Relaxed structures from a DFT study of these cases:
- Mo (Im-3m)
- pseudomorphic Mo on bare WC(0001), ending in W

They can include metastable forms and reference structures, such as a clean host or a free molecule. Learned potentials proposed many of the starting structures, and made any amorphous part.

Whole layers (C3MoW4), relaxed in r2SCAN+rVV10 with the first 3 atoms held:
8
Lattice="2.5176 1.4536 0 -2.5176 1.4536 0 0 0 30.5" pbc="T T F"
W 0 0 2
C -0.839 1.454 3.416
W 0 0 4.833
C -0.839 1.453 6.248
W -0.001 2.905 7.667
C -0.842 1.45 9.077
W -0.021 2.871 10.505
Mo 1.226 2.123 12.629

Whole layers (C3MoW4), relaxed in r2SCAN+rVV10 with the first 3 atoms held:
8
Lattice="2.5176 1.4536 0 -2.5176 1.4536 0 0 0 30.5" pbc="T T F"
W 0 0 2
C -0.839 1.454 3.416
W 0 0 4.833
C -0.839 1.454 6.258
W 0 0 7.667
C -0.84 1.454 9.113
W 0 0.001 10.488
Mo 0.839 1.454 12.791

Whole layers (C3MoW4), relaxed in r2SCAN+rVV10 with the first 3 atoms held:
8
Lattice="2.5176 1.4536 0 -2.5176 1.4536 0 0 0 30.5" pbc="T T F"
W 0 0 2
C -0.839 1.454 3.416
W 0 0 4.833
C -0.839 1.454 6.256
W -0.001 2.906 7.667
C -0.839 1.453 9.099
W 0.028 0.049 10.495
Mo 0.645 1.116 12.734

Whole layers (C3MoW4), relaxed in r2SCAN+rVV10 with the first 3 atoms held:
8
Lattice="2.5176 1.4536 0 -2.5176 1.4536 0 0 0 30.5" pbc="T T F"
W 0 0 2
C -0.839 1.454 3.416
W 0 0 4.833
C -0.839 1.454 6.248
W -2.515 1.454 7.667
C -0.834 1.454 9.077
W -2.476 1.454 10.504
Mo 0.065 1.453 12.627

Whole layers (C3MoW4), relaxed in PBEsol with the first 3 atoms held:
8
Lattice="2.5176 1.4536 0 -2.5176 1.4536 0 0 0 30.5" pbc="T T F"
W 0 0 2
C -0.839 1.454 3.416
W 0 0 4.833
C -0.839 1.453 6.242
W -0.001 2.905 7.659
C -0.842 1.449 9.063
W -0.02 2.873 10.486
Mo 1.234 2.138 12.608

Whole layers (C3MoW4), relaxed in rev-vdW-DF2 with the first 3 atoms held:
8
Lattice="2.5176 1.4536 0 -2.5176 1.4536 0 0 0 30.5" pbc="T T F"
W 0 0 2
C -0.839 1.454 3.416
W 0 0 4.833
C -0.839 1.453 6.254
W -0.001 2.905 7.682
C -0.842 1.448 9.098
W -0.017 2.877 10.53
Mo 1.246 2.157 12.682

Whole layers (C3MoW4), relaxed in RPBE with the first 3 atoms held:
8
Lattice="2.5176 1.4536 0 -2.5176 1.4536 0 0 0 30.5" pbc="T T F"
W 0 0 2
C -0.839 1.454 3.416
W 0 0 4.833
C -0.839 1.454 6.267
W -0.001 2.906 7.704
C -0.842 1.449 9.136
W -0.013 2.885 10.571
Mo 1.257 2.176 12.769

Whole layers (C3Mo2W4), relaxed in r2SCAN+rVV10 with the first 3 atoms held:
9
Lattice="2.5176 1.4536 0 -2.5176 1.4536 0 0 0 30.5" pbc="T T F"
W 0 0 2
C -0.839 1.454 3.416
W 0 0 4.833
C -0.839 1.454 6.252
W 2.515 1.454 7.67
C -0.844 1.454 9.103
W -2.514 1.455 10.49
Mo -1.021 1.46 12.879
Mo 1.523 1.464 14.857

Whole layers (C3Mo2W4), relaxed in r2SCAN+rVV10 with the first 3 atoms held:
9
Lattice="2.5176 1.4536 0 -2.5176 1.4536 0 0 0 30.5" pbc="T T F"
W 0 0 2
C -0.839 1.454 3.416
W 0 0 4.833
C -0.839 1.454 6.251
W 0.001 0.001 7.669
C -0.839 1.454 9.094
W -0.003 2.903 10.489
Mo -1.141 0.93 12.802
Mo 0.149 0.258 14.835

Whole layers (C3Mo2W4), relaxed in r2SCAN+rVV10 with the first 3 atoms held:
9
Lattice="2.5176 1.4536 0 -2.5176 1.4536 0 0 0 30.5" pbc="T T F"
W 0 0 2
C -0.839 1.454 3.416
W 0 0 4.833
C -0.839 1.454 6.257
W 0 0.001 7.667
C -0.839 1.455 9.109
W 0.007 2.896 10.486
Mo 0.767 1.59 12.864
Mo -0.494 0.866 14.843

Whole layers (C3Mo2W4), relaxed in r2SCAN+rVV10 with the first 3 atoms held:
9
Lattice="2.5176 1.4536 0 -2.5176 1.4536 0 0 0 30.5" pbc="T T F"
W 0 0 2
C -0.839 1.454 3.416
W 0 0 4.833
C -0.84 1.453 6.251
W 2.515 1.453 7.669
C -0.842 1.453 9.094
W -2.515 1.453 10.489
Mo -0.25 1.453 12.803
Mo 2.204 1.452 14.836

Whole layers (C3Mo2W4), relaxed in r2SCAN+rVV10 with the first 3 atoms held:
9
Lattice="2.5176 1.4536 0 -2.5176 1.4536 0 0 0 30.5" pbc="T T F"
W 0 0 2
C -0.839 1.454 3.416
W 0 0 4.833
C -0.839 1.453 6.257
W 0 2.906 7.667
C -0.839 1.453 9.109
W 0.007 0.012 10.486
Mo 0.763 1.319 12.864
Mo -0.496 2.044 14.842

Whole layers (C3Mo2W4), relaxed in r2SCAN+rVV10 with the first 3 atoms held:
9
Lattice="2.5176 1.4536 0 -2.5176 1.4536 0 0 0 30.5" pbc="T T F"
W 0 0 2
C -0.839 1.454 3.416
W 0 0 4.833
C -0.839 1.454 6.257
W 0.002 0.001 7.667
C -0.837 1.455 9.109
W 2.506 1.456 10.486
Mo 0.999 1.461 12.863
Mo -1.516 1.462 14.842

Whole layers (C3Mo2W4), relaxed in PBEsol with the first 3 atoms held:
9
Lattice="2.5176 1.4536 0 -2.5176 1.4536 0 0 0 30.5" pbc="T T F"
W 0 0 2
C -0.839 1.454 3.416
W 0 0 4.833
C -0.839 1.454 6.247
W 2.515 1.454 7.661
C -0.842 1.455 9.089
W -2.513 1.455 10.473
Mo -0.986 1.458 12.847
Mo 1.57 1.459 14.812

Whole layers (C3Mo2W4), relaxed in rev-vdW-DF2 with the first 3 atoms held:
9
Lattice="2.5176 1.4536 0 -2.5176 1.4536 0 0 0 30.5" pbc="T T F"
W 0 0 2
C -0.839 1.454 3.416
W 0 0 4.833
C -0.839 1.453 6.258
W 2.516 1.453 7.683
C -0.842 1.453 9.12
W -2.513 1.453 10.516
Mo -0.991 1.453 12.907
Mo 1.564 1.454 14.899

Whole layers (C3Mo2W4), relaxed in RPBE with the first 3 atoms held:
9
Lattice="2.5176 1.4536 0 -2.5176 1.4536 0 0 0 30.5" pbc="T T F"
W 0 0 2
C -0.839 1.454 3.416
W 0 0 4.833
C -0.839 1.454 6.27
W 2.516 1.453 7.705
C -0.842 1.453 9.154
W -2.514 1.453 10.558
Mo -0.985 1.458 12.985
Mo 1.563 1.458 15.004

Whole layers (C3Mo3W4), relaxed in r2SCAN+rVV10 with the first 3 atoms held:
10
Lattice="2.5176 1.4536 0 -2.5176 1.4536 0 0 0 30.5" pbc="T T F"
W 0 0 2
C -0.839 1.454 3.416
W 0 0 4.833
C -0.839 1.454 6.249
W 0 0.001 7.669
C -0.834 1.454 9.088
W -2.505 1.455 10.492
Mo -0.057 1.456 12.747
Mo 2.409 1.458 14.961
Mo -0.134 1.459 16.993

Whole layers (C3Mo3W4), relaxed in r2SCAN+rVV10 with the first 3 atoms held:
10
Lattice="2.5176 1.4536 0 -2.5176 1.4536 0 0 0 30.5" pbc="T T F"
W 0 0 2
C -0.839 1.454 3.416
W 0 0 4.833
C -0.84 1.453 6.248
W 0 0 7.668
C -0.837 1.454 9.087
W -2.502 1.452 10.492
Mo -0.041 1.452 12.736
Mo 2.328 1.438 14.993
Mo 1.09 0.732 17.006

Whole layers (C3Mo3W4), relaxed in r2SCAN+rVV10 with the first 3 atoms held:
10
Lattice="2.5176 1.4536 0 -2.5176 1.4536 0 0 0 30.5" pbc="T T F"
W 0 0 2
C -0.839 1.454 3.416
W 0 0 4.833
C -0.839 1.454 6.248
W 0 0 7.669
C -0.84 1.452 9.087
W -0.009 2.895 10.492
Mo -1.237 0.767 12.737
Mo 0.087 0.183 14.993
Mo 0.094 1.603 17.008

Whole layers (C3Mo3W4), relaxed in r2SCAN+rVV10 with the first 3 atoms held:
10
Lattice="2.5176 1.4536 0 -2.5176 1.4536 0 0 0 30.5" pbc="T T F"
W 0 0 2
C -0.839 1.454 3.416
W 0 0 4.833
C -0.839 1.454 6.249
W 0 0 7.669
C -0.841 1.45 9.088
W -0.006 2.897 10.492
Mo -1.23 0.777 12.747
Mo 0.054 0.094 14.961
Mo -1.193 0.841 16.993

Whole layers (C3Mo3W4), relaxed in PBEsol with the first 3 atoms held:
10
Lattice="2.5176 1.4536 0 -2.5176 1.4536 0 0 0 30.5" pbc="T T F"
W 0 0 2
C -0.839 1.454 3.416
W 0 0 4.833
C -0.84 1.454 6.244
W 0 0 7.66
C -0.835 1.454 9.075
W -2.506 1.454 10.475
Mo -0.088 1.455 12.724
Mo 2.353 1.456 14.918
Mo -0.203 1.456 16.933

Whole layers (C3Mo3W4), relaxed in rev-vdW-DF2 with the first 3 atoms held:
10
Lattice="2.5176 1.4536 0 -2.5176 1.4536 0 0 0 30.5" pbc="T T F"
W 0 0 2
C -0.839 1.454 3.416
W 0 0 4.833
C -0.84 1.454 6.256
W 2.516 1.453 7.682
C -0.838 1.453 9.109
W -2.511 1.453 10.519
Mo -0.107 1.452 12.795
Mo 2.33 1.452 15.01
Mo -0.225 1.452 17.058

Whole layers (C3Mo3W4), relaxed in RPBE with the first 3 atoms held:
10
Lattice="2.5176 1.4536 0 -2.5176 1.4536 0 0 0 30.5" pbc="T T F"
W 0 0 2
C -0.839 1.454 3.416
W 0 0 4.833
C -0.84 1.454 6.268
W 2.517 1.454 7.704
C -0.836 1.454 9.143
W -2.511 1.454 10.56
Mo -0.113 1.455 12.881
Mo 2.34 1.456 15.128
Mo -0.204 1.456 17.211
